Relaxed structures from a DFT study of these cases:
- N on O's site with added F near the interface of amorphous SiO2 on amorphous InGaZnO4 (model 2)
- N on O's site near the interface of amorphous SiO2 on amorphous InGaZnO4 (model 2)

They can include metastable forms and reference structures, such as a clean host or a free molecule. Learned potentials proposed many of the starting structures, and made any amorphous part.

A periodic cell (FGa20In20NO149Si35Zn20), relaxed in r2SCAN:
246
Lattice="11 0 0 0 11 0 0 0 26.7144" pbc="T T T"
O 6.991 1.455 0.139
In 8.409 5.798 0.104
O 3.518 9.031 0.144
In 10.988 9.024 0.056
Zn 9.027 1.149 0.227
O 7.248 3.959 0.543
Zn 10.724 3.506 0.624
O 6.702 6.912 0.738
O 6.791 9.489 0.894
Zn 5.901 0.187 0.977
O 9.74 10.532 0.986
Ga 2.544 10.502 1.091
Zn 2.656 7.544 1.232
O 9.72 7.788 1.275
Zn 2.355 2.535 1.724
O 3.95 6.223 1.683
O 4.23 0.032 1.774
O 9.533 2.392 1.783
O 1.438 9.16 1.802
O 1.016 4.051 2.028
O 1.624 0.831 2.138
O 9.084 5.317 2.098
Zn 10.698 6.547 2.349
In 8.479 9.22 2.256
Zn 10.558 0.711 2.441
In 7.895 3.424 2.585
In 5.712 6.65 2.583
O 1.477 6.818 2.933
O 3.544 3.313 2.951
In 2.83 5.225 3.182
O 6.6 1.98 3.344
O 7.465 7.63 3.44
Ga 4.565 10.238 3.439
O 8.93 10.802 3.536
O 6.747 5.055 3.627
Ga 1.631 8.573 3.628
O 3.538 8.731 3.69
O 6.363 10.169 3.742
In 0.063 3.586 3.819
Ga 8.481 5.974 3.831
Zn 4.816 2.374 4.005
Zn 1.917 0.794 4.23
O 0.164 1.607 4.235
Ga 7.348 0.651 4.427
O 9.143 4.061 4.403
O 4.436 6.242 4.411
O 10.049 6.737 4.43
O 3.855 0.603 4.455
O 0.911 9.992 4.602
Zn 10.072 0.081 5.146
O 1.562 4.624 5.056
Zn 6.881 8.674 5.102
Ga 5.734 5.136 5.316
Ga 3.717 7.698 5.455
O 1.793 7.765 5.528
O 8.616 1.328 5.647
O 4.581 3.625 5.595
O 5.021 9 5.963
Ga 2.775 3.598 6.121
In 0.238 6.336 6.1
O 6.674 6.736 6.089
O 8.286 9.569 6.107
O 6.155 0.955 6.196
O 2.412 1.767 6.268
In 9.012 3.227 6.412
O 7.047 4.231 6.39
Ga 1.068 9.45 6.45
In 4.273 0.071 6.484
O 10.977 10.945 6.912
O 3.995 6.646 7.027
Zn 6.115 2.687 7.203
O 10.932 2.988 7.235
O 9.569 5.271 7.164
O 2.669 9.86 7.244
Zn 7.827 0.38 7.289
Ga 7.764 5.812 7.29
Ga 0.912 1.444 7.361
O 10.835 8.311 7.439
Zn 5.589 7.728 7.471
Ga 9.02 8.835 7.59
O 2.759 4.11 7.88
O 8.004 2.267 8.135
O 1.09 6.137 8.093
Ga 2.971 5.957 8.369
O 8.196 7.39 8.375
Zn 0.191 4.422 8.512
O 4.442 0.544 8.555
O 8.312 10.108 8.796
Zn 3.309 2.515 8.9
O 5.338 3.046 8.937
O 1.666 1.415 9.05
O 7.127 5.281 8.995
O 5.384 8.644 9.072
In 3.53 9.655 9.135
Ga 0.608 7.754 9.224
O 2.542 7.701 9.564
Ga 8.53 2.627 9.849
Ga 5.654 4.631 9.805
O 4.184 5.75 9.82
Ga 8.666 6.073 9.85
Zn 9.764 10.535 10.046
O 9.926 1.453 10.109
O 0.413 9.495 10.071
O 10.29 6.959 10.236
In 7.006 8.863 10.303
In 5.296 1.244 10.354
Ga 0.642 2.025 10.438
N 0.566 3.954 10.426
O 9.041 4.306 10.507
F 2.002 4.469 10.481
O 3.709 2.481 10.888
O 3.456 10.545 11.006
O 7.268 2.004 11.093
Ga 3.696 7.101 11.144
O 7.825 7.035 11.209
O 6.035 10.522 11.317
O 8.674 9.676 11.546
O 5.685 4.563 11.735
In 1.537 10.141 11.7
Ga 3.668 3.991 11.841
Zn 10.492 4.729 11.898
O 5.307 7.846 11.895
O 0.927 1.168 12.03
In 9.626 7.917 12.252
O 2.689 8.286 12.275
O 3.214 5.743 12.374
In 7.508 0.282 12.527
Zn 7.012 3.329 12.59
In 4.382 9.661 12.732
In 6.635 6.362 12.806
O 10.781 6.326 12.892
Zn 1.44 7.127 13.194
O 0.321 9.09 13.312
O 2.896 3.428 13.437
O 6.151 1.894 13.513
O 8.055 4.711 13.503
O 10.38 3.509 13.615
O 2.451 10.562 13.745
O 8.937 0.743 13.823
In 1.096 2.224 13.761
O 8.137 7.556 13.856
O 5.65 10.515 14.149
In 3.401 5.174 14.416
O 5.313 6.223 14.489
Si 1.154 9.935 14.462
Si 9.185 4.112 14.562
Si 5.617 1.025 14.772
O 0.172 0.145 14.944
Si 9.536 0.023 15.107
O 2.104 6.603 15.141
O 4.155 1.507 15.287
O 8.994 9.518 15.287
O 8.321 3.045 15.427
Si 8.183 8.134 15.366
O 1.672 2.6 15.643
O 4.051 8.261 15.635
O 9.828 5.064 15.732
Si 5.331 7.269 15.76
O 1.496 9.054 15.772
O 6.625 8.194 15.851
O 6.609 1.175 16.061
Si 3.171 2.451 16.128
Si 2.529 7.867 16.089
O 3.911 4.01 16.201
O 9.197 0.798 16.479
Si 8.004 1.879 16.492
O 8.895 7.288 16.529
O 5.099 6.264 17.017
Si 9.403 5.868 17.079
Si 4.67 4.776 17.476
O 3.102 1.975 17.654
O 2.555 7.596 17.664
O 5.929 3.911 17.901
O 8.239 5.101 17.906
O 8.001 2.453 18.003
O 10.57 6.173 18.163
O 0.715 0.811 18.415
Si 7.424 3.858 18.531
O 3.628 4.851 18.68
Si 1.981 1.802 18.791
Si 2.571 7.952 19.242
O 1.369 3.219 19.266
O 9.857 9.79 19.262
O 2.994 9.482 19.519
Si 10.832 0.074 19.574
Si 10.847 6.564 19.722
O 1.116 7.556 19.799
O 2.871 1.12 19.964
O 3.633 7.056 20.049
O 7.389 3.895 20.141
Si 3.786 5.463 20.181
O 9.894 1.151 20.362
O 9.666 7.438 20.428
O 0.114 5.171 20.527
Si 9.272 9.001 20.604
O 0.946 10.548 20.643
Si 2.544 10.654 20.553
Si 1.24 4.008 20.676
O 5.252 5.24 20.745
O 7.679 9.063 20.961
O 2.641 4.744 21.056
Si 6.494 4.449 21.38
Si 9.372 0.599 21.806
O 0.963 2.87 21.79
O 9.805 9.987 21.838
O 7.75 0.548 21.904
O 3.178 10.567 22.006
O 5.874 3.231 22.241
Si 7.219 10.02 22.222
O 7.329 5.473 22.275
O 5.627 9.885 22.31
O 10.023 1.52 22.957
Si 4.397 10.629 23.04
Si 0.45 2.265 23.191
O 4.91 1.103 23.439
O 9.612 4.986 23.413
O 8.809 7.408 23.365
Si 8.256 5.883 23.534
Si 5.325 2.643 23.625
O 7.824 9.732 23.707
O 1.378 1.215 24.025
O 3.963 3.375 24.179
O 0.469 3.48 24.239
O 0.934 6.005 24.277
Si 8.862 8.672 24.379
O 3.874 9.909 24.375
Si 10.772 4.894 24.509
O 6.482 2.861 24.75
O 3.213 7.341 24.796
O 10.301 9.179 24.831
O 7.559 5.649 24.941
Si 2.052 6.371 25.389
O 5.579 8.321 25.441
Si 3.995 8.65 25.37
Si 1.211 1.262 25.654
Si 3.468 3.523 25.713
O 8.155 8.194 25.788
O 2.749 4.956 25.912
O 10.235 4.908 26.06
O 10.794 1.827 26.2
O 2.391 2.355 26.244
O 1.538 10.798 26.25
Si 6.381 2.923 26.373
Si 6.731 8.256 26.542
O 1.296 7.146 26.589
O 4.77 3.182 26.662

A periodic cell (FGa20In20NO149Si35Zn20), relaxed in r2SCAN:
246
Lattice="11 0 0 0 11 0 0 0 26.7144" pbc="T T T"
In 8.403 5.796 0.081
O 3.537 9.055 0.148
In 10.999 9.052 0.057
Zn 9.029 1.182 0.234
O 6.992 1.466 0.162
O 7.251 3.966 0.533
Zn 10.739 3.536 0.615
O 6.707 6.918 0.72
O 6.815 9.498 0.891
Zn 5.909 0.181 0.981
O 9.751 10.567 0.984
Ga 2.557 10.522 1.094
Zn 2.67 7.567 1.233
O 9.741 7.837 1.288
Zn 2.362 2.557 1.728
O 3.97 6.244 1.674
O 4.238 0.059 1.782
O 9.556 2.425 1.786
O 1.45 9.186 1.805
O 1.034 4.08 2.016
O 1.632 0.852 2.14
O 9.093 5.349 2.074
Zn 10.719 6.583 2.338
In 8.503 9.265 2.262
Zn 10.575 0.747 2.443
In 7.919 3.464 2.584
In 5.732 6.681 2.571
O 1.504 6.843 2.925
O 3.539 3.329 2.973
In 2.85 5.253 3.175
O 6.628 2.032 3.361
O 7.483 7.67 3.422
Ga 4.589 10.273 3.451
O 8.958 10.864 3.535
O 6.772 5.098 3.619
Ga 1.643 8.596 3.626
O 3.555 8.765 3.678
O 6.394 10.229 3.728
In 0.084 3.619 3.807
Ga 8.511 6.014 3.818
Zn 4.844 2.411 4.002
Zn 1.944 0.812 4.213
O 0.207 1.647 4.256
Ga 7.386 0.709 4.439
O 9.171 4.102 4.39
O 4.455 6.275 4.396
O 10.086 6.784 4.387
O 3.877 0.641 4.465
O 0.938 10.022 4.603
O 1.583 4.648 5.058
Zn 6.915 8.722 5.076
Zn 10.093 0.126 5.151
Ga 5.759 5.184 5.305
Ga 3.744 7.742 5.426
O 1.82 7.79 5.529
O 4.607 3.666 5.589
O 8.66 1.413 5.66
O 5.041 9.061 5.925
Ga 2.809 3.624 6.092
In 0.225 6.37 6.108
O 6.689 6.8 6.064
O 8.335 9.624 6.053
O 6.193 1.003 6.212
O 2.462 1.799 6.315
In 9.074 3.327 6.442
O 7.062 4.289 6.377
Ga 1.108 9.477 6.444
In 4.307 0.113 6.492
O 0.002 10.969 6.916
O 4.05 6.698 6.999
O 9.544 5.374 7.052
Zn 6.169 2.755 7.197
Zn 7.882 0.478 7.285
O 10.993 3.039 7.292
Ga 7.766 5.879 7.281
O 2.699 9.906 7.255
Ga 0.936 1.459 7.37
Zn 5.629 7.809 7.437
O 10.859 8.329 7.402
Ga 9.053 8.89 7.539
O 2.798 4.152 7.872
O 1.129 6.165 8.107
O 8.059 2.359 8.152
Ga 3.032 6.066 8.347
O 8.197 7.48 8.356
Zn 0.791 4.271 8.524
O 4.455 0.615 8.574
O 8.361 10.192 8.736
Zn 3.402 2.478 8.847
O 5.415 3.113 8.934
O 7.178 5.326 8.998
O 5.41 8.736 9.025
O 1.679 1.485 9.068
Ga 0.616 7.801 9.2
In 3.545 9.715 9.159
O 2.562 7.742 9.546
O 4.158 5.746 9.821
Ga 8.705 6.152 9.839
Ga 8.57 2.741 9.868
Ga 5.686 4.686 9.868
O 0.462 9.585 9.946
Zn 9.811 10.616 9.992
O 9.951 1.543 10.104
O 10.281 7.106 10.248
In 7.068 8.98 10.197
In 5.415 1.341 10.333
N 1.313 3.843 10.439
Ga 0.661 2.009 10.506
O 9.15 4.392 10.533
O 3.816 2.535 10.842
O 7.336 2.073 11.133
Ga 3.612 7.079 11.146
O 3.397 10.511 11.05
O 7.815 7.161 11.157
F 0.639 4.87 11.284
O 6.042 10.575 11.271
O 8.7 9.783 11.478
Ga 2.917 3.878 11.59
O 5.964 4.734 11.714
In 1.474 10.076 11.694
O 5.174 7.874 11.887
O 0.86 1.092 12.065
In 9.585 8.013 12.247
Zn 9.842 4.765 12.333
O 3.058 5.637 12.258
O 2.548 8.198 12.301
In 7.519 0.307 12.514
Zn 6.923 3.37 12.668
In 6.57 6.48 12.718
In 4.294 9.643 12.753
O 10.584 6.391 13.041
Zn 1.367 6.912 13.145
O 0.184 9.178 13.234
O 2.619 3.358 13.346
O 6.2 1.862 13.571
O 8.16 4.619 13.629
O 10.312 3.303 13.761
O 8.035 7.608 13.803
O 2.376 10.511 13.788
In 1.013 2.038 13.874
O 8.855 0.569 13.958
O 5.595 10.476 14.12
In 3.451 5.01 14.267
O 5.28 6.168 14.42
Si 1.066 9.847 14.448
Si 5.593 0.961 14.779
Si 9.17 3.919 14.754
O 0.124 0.041 15.063
O 2.133 6.402 15.081
O 4.126 1.48 15.241
Si 9.486 10.871 15.231
Si 8.104 8.027 15.366
O 9.03 9.339 15.443
O 8.221 2.922 15.588
O 3.971 8.187 15.551
O 1.659 2.499 15.715
Si 5.264 7.215 15.695
O 1.366 8.822 15.65
O 6.54 8.166 15.815
O 9.898 4.842 15.885
Si 2.468 7.707 16
O 6.527 1.024 16.118
Si 3.17 2.39 16.151
O 3.914 3.945 16.155
O 8.694 7.006 16.449
O 9.118 0.649 16.595
Si 7.907 1.711 16.609
O 5.063 6.217 16.958
Si 9.383 5.734 17.137
Si 4.667 4.727 17.428
O 2.503 7.527 17.593
O 3.163 1.935 17.684
O 5.948 3.892 17.855
O 8.326 4.914 18.039
O 7.871 2.269 18.122
O 10.526 6.242 18.162
O 0.738 0.791 18.413
Si 7.387 3.732 18.588
O 3.649 4.795 18.652
Si 2.01 1.775 18.799
Si 2.564 7.925 19.161
O 1.395 3.196 19.26
O 9.851 9.786 19.269
O 2.982 9.462 19.43
Si 10.847 0.058 19.569
Si 10.846 6.572 19.724
O 1.132 7.54 19.781
O 3.654 7.046 19.947
O 2.877 1.085 19.984
Si 3.796 5.459 20.133
O 7.313 3.789 20.19
O 9.931 1.15 20.363
O 0.112 5.157 20.491
O 9.69 7.445 20.468
Si 2.553 10.597 20.519
Si 9.285 9.007 20.624
O 0.955 10.497 20.623
Si 1.252 4.008 20.655
O 5.252 5.264 20.735
O 2.642 4.77 21.02
O 7.694 9.072 20.982
Si 6.459 4.444 21.4
Si 9.396 0.612 21.807
O 0.989 2.886 21.788
O 7.773 0.564 21.91
O 9.822 10 21.85
O 3.194 10.462 21.965
Si 7.241 10.039 22.239
O 5.804 3.264 22.276
O 7.34 5.463 22.256
O 5.652 9.902 22.333
O 10.045 1.54 22.954
Si 4.385 10.614 23.024
Si 0.471 2.285 23.189
O 4.833 1.114 23.404
O 9.631 5.009 23.397
O 8.799 7.418 23.355
Si 8.261 5.886 23.515
Si 5.271 2.639 23.642
O 7.849 9.753 23.724
O 1.394 1.235 24.032
O 3.925 3.382 24.21
O 0.486 3.502 24.234
O 0.95 6.027 24.28
Si 8.877 8.675 24.378
O 3.865 9.911 24.37
Si 10.786 4.916 24.499
O 6.438 2.827 24.762
O 3.236 7.343 24.817
O 10.32 9.171 24.827
O 7.559 5.636 24.917
Si 2.058 6.389 25.403
O 5.597 8.354 25.437
Si 4.009 8.664 25.374
Si 1.211 1.279 25.66
Si 3.455 3.542 25.745
O 8.174 8.183 25.785
O 2.736 4.972 25.945
O 10.241 4.929 26.047
O 10.792 1.849 26.192
O 2.383 2.37 26.271
O 1.54 10.815 26.257
Si 6.368 2.924 26.385
Si 6.749 8.268 26.537
O 1.302 7.173 26.595
O 4.761 3.2 26.689

A periodic cell (FGa20In20NO149Si35Zn20), relaxed in r2SCAN:
246
Lattice="11 0 0 0 11 0 0 0 26.7144" pbc="T T T"
In 8.413 5.774 0.077
In 0.012 9.037 0.051
O 3.552 9.041 0.147
Zn 9.039 1.165 0.227
O 7.004 1.448 0.157
O 7.26 3.948 0.534
Zn 10.753 3.519 0.604
O 6.725 6.903 0.725
O 6.828 9.48 0.897
Zn 5.917 0.16 0.966
O 9.764 10.552 0.978
Ga 2.572 10.508 1.091
Zn 2.693 7.545 1.225
O 9.759 7.827 1.289
Zn 2.388 2.549 1.716
O 3.997 6.232 1.68
O 4.25 0.055 1.778
O 9.566 2.412 1.776
O 1.466 9.172 1.799
O 1.054 4.068 1.999
O 1.645 0.847 2.131
O 9.104 5.335 2.07
Zn 10.74 6.572 2.33
In 8.522 9.25 2.267
Zn 10.592 0.74 2.424
In 7.928 3.447 2.587
In 5.761 6.669 2.58
O 1.532 6.827 2.914
O 3.561 3.321 2.965
In 2.877 5.24 3.182
O 6.633 2.023 3.375
O 7.508 7.66 3.444
Ga 4.605 10.281 3.452
O 8.974 10.863 3.526
O 6.789 5.09 3.647
Ga 1.673 8.584 3.613
O 3.585 8.764 3.668
O 6.406 10.217 3.746
In 0.092 3.62 3.78
Ga 8.536 5.989 3.823
Zn 4.854 2.421 4.026
Zn 1.956 0.818 4.201
O 0.223 1.653 4.254
Ga 7.4 0.694 4.441
O 9.177 4.063 4.373
O 4.492 6.274 4.395
O 10.121 6.759 4.366
O 3.882 0.648 4.465
O 0.967 10.022 4.583
Zn 10.116 0.15 5.129
O 1.585 4.631 5.067
Zn 6.924 8.708 5.101
Ga 5.758 5.178 5.338
Ga 3.772 7.738 5.413
O 1.857 7.78 5.504
O 4.58 3.669 5.615
O 8.661 1.392 5.673
O 5.052 9.047 5.948
In 0.26 6.331 6.087
O 6.73 6.816 6.13
O 8.325 9.667 6.056
O 6.184 1.002 6.214
Ga 2.779 3.61 6.15
O 2.441 1.782 6.358
In 9.123 3.276 6.446
O 7.063 4.271 6.391
Ga 1.166 9.481 6.406
In 4.3 0.135 6.498
O 9.557 5.311 6.926
O 10.985 10.94 6.91
O 4.067 6.641 6.967
Zn 6.159 2.743 7.2
O 2.724 9.927 7.244
Zn 7.827 0.468 7.316
Ga 7.829 5.826 7.256
Ga 0.916 1.433 7.438
O 10.995 3.025 7.432
O 10.951 8.358 7.368
Zn 5.603 7.776 7.458
Ga 9.235 9.105 7.5
O 2.757 4.129 7.935
O 1.125 6.135 8.073
O 8.055 2.336 8.152
O 8.499 7.495 8.221
Ga 3.013 6.066 8.318
O 4.47 0.615 8.599
Zn 0.744 4.28 8.774
O 8.348 10.159 8.776
Zn 3.325 2.456 8.886
O 5.411 3.079 8.927
O 7.025 5.496 8.961
O 5.471 8.721 9.038
O 1.675 1.323 9.121
O 9.539 6.995 9.154
Ga 0.639 7.729 9.164
In 3.591 9.729 9.154
O 2.626 7.814 9.45
O 4.113 5.769 9.804
Ga 8.563 2.557 9.887
Ga 5.563 4.641 9.853
O 9.944 1.398 10.133
Ga 8.426 5.798 10.116
O 0.244 9.334 10.128
Zn 9.704 10.508 10.145
In 5.291 1.363 10.423
In 6.953 8.907 10.411
Ga 0.649 1.961 10.535
O 9.084 4.206 10.621
F 0.463 6.652 10.643
N 0.948 3.811 10.7
O 3.786 2.739 10.832
O 3.374 10.556 11.045
O 7.283 1.989 11.134
Ga 3.639 7.084 11.114
O 7.928 7.1 11.297
O 5.958 10.579 11.34
Ga 2.617 3.909 11.584
O 6.06 4.76 11.623
O 8.588 9.691 11.632
In 1.466 10.028 11.685
Zn 10.631 4.626 11.936
O 5.27 7.858 11.865
O 0.828 1.007 12.107
O 2.988 5.666 12.244
O 2.63 8.226 12.259
In 9.54 7.985 12.518
In 7.43 0.305 12.6
Zn 6.994 3.374 12.603
In 6.613 6.379 12.842
In 4.296 9.654 12.761
O 10.599 6.275 12.969
Zn 1.374 6.928 13.026
O 0.234 9.075 13.296
O 2.52 3.386 13.374
O 6.14 1.928 13.547
O 7.984 4.725 13.634
O 10.285 3.45 13.672
O 2.412 10.433 13.805
O 8.902 0.659 13.897
In 0.893 2.08 13.866
O 8.017 7.575 13.957
O 5.626 10.529 14.128
In 3.382 5.032 14.258
O 5.205 6.214 14.44
Si 1.091 9.834 14.484
Si 9.129 4.102 14.63
Si 5.58 1.032 14.779
O 0.124 0.049 15.013
O 2.089 6.453 15.064
O 4.101 1.492 15.247
Si 9.485 10.951 15.191
O 8.936 9.451 15.4
O 8.307 3.015 15.518
Si 8.051 8.112 15.484
O 3.924 8.22 15.608
O 1.597 2.462 15.714
Si 5.204 7.236 15.736
O 1.336 8.868 15.747
O 9.801 5.061 15.78
O 6.479 8.191 15.891
Si 2.421 7.716 16.033
O 6.561 1.141 16.077
Si 3.114 2.393 16.137
O 3.844 3.958 16.153
O 9.149 0.744 16.548
Si 7.956 1.83 16.542
O 8.718 7.219 16.628
O 5.011 6.215 16.979
Si 9.353 5.83 17.133
Si 4.621 4.716 17.426
O 2.46 7.479 17.621
O 3.13 1.936 17.671
O 5.917 3.887 17.822
O 8.256 5.007 17.982
O 7.922 2.363 18.065
O 10.538 6.194 18.174
O 0.722 0.772 18.415
Si 7.368 3.792 18.545
O 3.634 4.765 18.677
Si 1.991 1.76 18.795
Si 2.539 7.897 19.182
O 1.374 3.177 19.264
O 9.846 9.765 19.271
O 2.961 9.436 19.438
Si 10.836 0.041 19.575
Si 10.832 6.542 19.737
O 1.113 7.516 19.818
O 2.871 1.065 19.969
O 3.636 7.023 19.963
O 7.301 3.833 20.149
Si 3.777 5.437 20.154
O 9.915 1.129 20.369
O 0.089 5.13 20.512
O 9.665 7.419 20.461
Si 2.544 10.583 20.518
Si 9.274 8.984 20.622
O 0.946 10.491 20.634
Si 1.233 3.984 20.662
O 5.225 5.25 20.775
O 2.619 4.747 21.036
O 7.683 9.053 20.98
Si 6.462 4.44 21.392
Si 9.388 0.587 21.814
O 0.976 2.85 21.785
O 7.766 0.542 21.918
O 9.812 9.973 21.851
O 3.193 10.459 21.964
Si 7.236 10.015 22.241
O 5.845 3.234 22.264
O 7.347 5.453 22.253
O 5.646 9.877 22.333
O 10.04 1.508 22.964
Si 4.385 10.601 23.021
Si 0.466 2.257 23.19
O 4.846 1.098 23.402
O 9.638 4.993 23.394
O 8.811 7.401 23.355
Si 8.269 5.871 23.512
Si 5.295 2.622 23.631
O 7.844 9.729 23.725
O 1.399 1.213 24.028
O 3.951 3.373 24.196
O 0.488 3.481 24.229
O 0.962 6.007 24.275
Si 8.884 8.659 24.376
O 3.871 9.898 24.37
Si 10.795 4.899 24.493
O 6.458 2.808 24.758
O 3.25 7.329 24.814
O 10.325 9.162 24.823
O 7.566 5.62 24.915
Si 2.071 6.372 25.396
O 5.61 8.341 25.441
Si 4.021 8.65 25.372
Si 1.225 1.261 25.655
Si 3.472 3.525 25.73
O 8.187 8.165 25.786
O 2.753 4.955 25.934
O 10.252 4.915 26.041
O 10.808 1.831 26.191
O 2.4 2.353 26.257
O 1.555 10.798 26.254
Si 6.381 2.906 26.38
Si 6.764 8.252 26.54
O 1.318 7.156 26.59
O 4.774 3.181 26.679

A periodic cell (FGa20In20NO149Si35Zn20, charge +1, net moment 1 μB), relaxed in r2SCAN:
246
Lattice="11 0 0 0 11 0 0 0 26.7144" pbc="T T T"
In 8.366 5.755 0.043
In 0.008 9.054 0.08
Zn 9.003 1.197 0.22
O 6.97 1.449 0.155
O 3.529 9.075 0.164
O 7.229 3.945 0.524
Zn 10.714 3.535 0.6
O 6.712 6.904 0.738
Zn 5.872 0.154 0.936
O 6.799 9.481 0.9
O 9.72 10.594 1.041
Ga 2.549 10.542 1.111
Zn 2.663 7.583 1.233
O 9.75 7.874 1.323
Zn 2.333 2.575 1.686
O 3.95 6.244 1.66
O 4.229 0.079 1.8
O 9.531 2.421 1.778
O 1.435 9.211 1.816
O 1.001 4.098 2
O 9.071 5.354 2.052
O 1.618 0.874 2.171
Zn 10.715 6.558 2.307
In 8.458 9.223 2.282
Zn 10.571 0.758 2.458
In 7.887 3.451 2.563
In 5.707 6.664 2.567
O 3.498 3.331 2.95
O 1.488 6.861 2.92
In 2.827 5.261 3.159
O 6.597 2.034 3.378
O 7.454 7.654 3.445
Ga 4.581 10.277 3.459
O 9.01 10.845 3.522
O 6.751 5.083 3.614
Ga 1.622 8.618 3.628
O 3.538 8.78 3.683
O 6.401 10.213 3.735
In 0.068 3.626 3.791
Ga 8.488 5.999 3.794
Zn 4.792 2.413 3.98
O 0.13 1.64 4.219
Zn 1.92 0.871 4.293
O 9.137 4.076 4.362
O 4.434 6.274 4.387
O 10.064 6.752 4.37
O 3.875 0.632 4.497
Ga 7.287 0.71 4.476
O 0.879 10.045 4.614
O 1.552 4.669 5.032
Zn 6.891 8.677 5.114
Zn 10.059 0.036 5.174
Ga 5.727 5.161 5.297
Ga 3.726 7.738 5.426
O 1.801 7.83 5.498
O 8.635 1.308 5.637
O 4.579 3.652 5.561
O 5.043 9.04 5.936
In 0.261 6.382 6.037
O 8.373 9.571 6.022
Ga 2.775 3.654 6.099
O 6.64 6.75 6.099
O 6.192 0.976 6.221
O 2.331 1.839 6.214
In 8.997 3.261 6.354
O 7.036 4.243 6.373
In 4.308 0.077 6.517
Ga 1.09 9.506 6.459
O 10.989 0.026 6.902
O 9.522 5.346 7.044
O 3.968 6.704 6.998
Zn 6.119 2.731 7.229
Zn 7.853 0.424 7.331
O 10.865 3.065 7.296
Ga 7.716 5.819 7.31
O 2.687 9.901 7.255
Ga 0.883 1.552 7.385
O 10.851 8.37 7.404
Zn 5.556 7.751 7.476
Ga 9.03 8.843 7.556
O 2.862 4.149 7.846
O 1.057 6.156 8.023
O 8.032 2.3 8.102
Ga 2.957 5.988 8.342
O 8.184 7.415 8.344
Zn 10.837 4.61 8.474
O 4.416 0.617 8.573
O 8.345 10.131 8.746
Zn 3.349 2.571 8.888
O 5.405 3.081 8.97
O 7.19 5.248 9.043
O 5.415 8.751 9.025
O 1.662 1.536 9.053
Ga 0.645 7.814 9.178
In 3.528 9.689 9.17
O 2.547 7.708 9.516
Ga 8.611 2.687 9.801
O 4.186 5.773 9.786
Ga 8.709 6.158 9.821
Ga 5.659 4.655 9.91
F 1.274 4.633 10.02
O 0.493 9.578 9.991
Zn 9.797 10.538 10.018
O 9.963 1.468 10.094
O 9.492 4.367 10.124
O 10.314 7.076 10.196
In 7.002 8.907 10.311
In 5.346 1.335 10.366
Ga 0.674 1.938 10.532
O 3.773 2.607 10.853
O 7.367 2.116 11.086
O 3.451 10.536 11.051
N 1.055 3.707 11.195
Ga 3.703 7.016 11.155
O 7.879 7.095 11.185
O 6.07 10.603 11.284
O 8.701 9.713 11.507
O 5.952 4.72 11.735
In 1.54 10.054 11.73
Ga 2.884 3.786 11.843
O 5.307 7.847 11.859
O 0.909 1.058 12.122
Zn 10.503 4.616 12.06
In 9.651 7.936 12.249
O 3.083 5.6 12.31
O 2.687 8.189 12.265
In 7.571 0.337 12.489
Zn 6.96 3.362 12.665
In 6.699 6.392 12.787
In 4.377 9.618 12.75
O 10.76 6.301 12.861
Zn 1.476 6.965 13.184
O 0.297 9.046 13.284
O 6.191 1.844 13.514
O 8.156 4.696 13.508
O 2.757 3.3 13.595
O 10.367 3.385 13.715
O 8.98 0.683 13.845
O 8.158 7.582 13.841
O 2.458 10.436 13.789
In 0.998 2.035 13.945
O 5.659 10.464 14.13
In 3.523 5.059 14.356
O 5.332 6.207 14.439
Si 1.143 9.816 14.474
Si 9.183 4.053 14.631
Si 5.638 0.961 14.772
O 0.185 0.044 14.983
O 2.18 6.469 15.103
Si 9.539 10.97 15.148
O 4.184 1.45 15.296
Si 8.176 8.098 15.378
O 8.994 9.479 15.367
O 8.245 3.03 15.467
O 4.037 8.211 15.612
Si 5.324 7.229 15.735
O 1.433 8.877 15.745
O 1.661 2.392 15.801
O 9.864 4.983 15.79
O 6.613 8.16 15.832
O 6.635 1.077 16.059
Si 2.531 7.746 16.064
Si 3.198 2.362 16.179
O 3.917 3.938 16.196
O 9.234 0.804 16.489
Si 7.993 1.832 16.52
O 8.863 7.203 16.512
O 5.105 6.199 16.968
Si 9.404 5.815 17.108
Si 4.668 4.724 17.465
O 2.566 7.516 17.645
O 3.21 1.935 17.726
O 5.928 3.872 17.913
O 8.25 5.038 17.932
O 7.975 2.386 18.034
O 10.559 6.17 18.183
O 0.762 0.782 18.433
Si 7.418 3.804 18.551
O 3.629 4.839 18.666
Si 2.034 1.77 18.818
Si 2.579 7.926 19.213
O 1.412 3.191 19.273
O 9.861 9.781 19.276
O 2.993 9.463 19.47
Si 10.858 0.053 19.58
Si 10.86 6.555 19.736
O 1.127 7.547 19.786
O 2.882 1.085 20.023
O 3.644 7.049 20.035
O 7.396 3.848 20.159
Si 3.803 5.458 20.163
O 9.93 1.14 20.37
O 0.144 5.158 20.528
O 9.69 7.43 20.461
Si 9.289 8.994 20.624
O 0.953 10.494 20.65
Si 2.55 10.598 20.552
Si 1.274 3.997 20.671
O 5.28 5.25 20.704
O 7.695 9.053 20.985
O 2.674 4.734 21.055
Si 6.508 4.466 21.368
Si 9.392 0.599 21.81
O 0.991 2.87 21.797
O 7.769 0.549 21.916
O 9.814 9.984 21.862
O 3.174 10.453 22.008
O 7.359 5.514 22.225
Si 7.235 10.023 22.233
O 5.869 3.285 22.263
O 5.644 9.892 22.33
O 10.035 1.529 22.961
Si 4.392 10.624 23.027
Si 0.461 2.274 23.188
O 4.847 1.132 23.365
O 9.619 4.986 23.394
O 8.86 7.416 23.389
Si 8.27 5.897 23.498
Si 5.29 2.653 23.608
O 7.822 9.73 23.73
O 1.38 1.222 24.037
O 3.939 3.391 24.186
O 0.482 3.492 24.242
O 0.93 6.031 24.285
Si 8.869 8.684 24.395
O 3.902 9.954 24.407
Si 10.777 4.906 24.49
O 6.441 2.82 24.753
O 3.201 7.381 24.82
O 7.531 5.641 24.885
O 10.284 9.243 24.88
Si 2.043 6.399 25.399
Si 3.999 8.683 25.384
O 5.578 8.326 25.459
Si 1.194 1.28 25.657
Si 3.449 3.547 25.714
O 8.168 8.167 25.799
O 2.738 4.982 25.923
O 10.222 4.925 26.039
O 10.772 1.839 26.2
O 2.364 2.382 26.259
O 1.52 10.826 26.284
Si 6.346 2.906 26.367
Si 6.74 8.248 26.542
O 1.286 7.172 26.606
O 4.744 3.188 26.672
